Relaxed surfaces of TeZnNa2Li2O6 (Fddd)

Miller indices refer to the conventional cell with roughly a = 6.0 Å, b = 8.8 Å, c = 19.1 Å. A slab's termination, or an adsorbate's site, needn't be the most stable one. Unless it was free, the lattice is the bulk crystal's, which may come from another functional.

A (001) slab (8 Li, 8 Na, 24 O, 4 Te and 4 Zn atoms), relaxed in r2SCAN:
48
Lattice="5.2455 0 0 -1.7548 4.9432 0 0 0 33.5112" pbc="T T F"
Na -1.316 3.707 7.402
O 3.792 0.006 7.874
O 0.576 2.466 7.874
Li 2.184 1.236 8.07
Zn -0.439 1.236 9.211
O 2.904 2.597 9.183
Te 1.307 3.707 9.173
O -0.29 4.817 9.183
O 0.404 2.62 10.53
Li -1.316 3.707 10.454
O 2.209 4.795 10.53
Na 2.184 1.236 11.009
Na 1.307 3.707 12.427
O 1.272 0.14 12.902
O 3.096 2.331 12.902
Li -0.439 1.236 12.983
O 3.767 0.118 14.236
Te 2.184 1.236 14.236
O 0.601 2.353 14.236
Zn -1.316 3.707 14.236
Li 1.307 3.707 15.49
O 1.456 0.011 15.57
O 2.912 2.461 15.57
Na -0.439 1.236 16.04
Na 2.184 1.236 17.471
O 4.079 0.011 17.941
O 0.29 2.461 17.941
Li -1.316 3.707 18.021
O 1.144 0.118 19.275
Te -0.439 1.236 19.275
O 3.224 2.353 19.275
Zn 1.307 3.707 19.276
Li 2.184 1.236 20.529
O 3.895 0.14 20.609
O 0.473 2.331 20.609
Na -1.316 3.707 21.084
Na -0.439 1.236 22.503
O 3.027 2.62 22.981
O -0.413 4.795 22.981
Li 1.307 3.707 23.057
Zn 2.184 1.236 24.3
O 0.281 2.597 24.328
Te -1.316 3.707 24.338
O 2.332 4.817 24.328
Li -0.439 1.236 25.441
O 1.17 0.006 25.638
O 3.198 2.466 25.638
Na 1.307 3.707 26.109
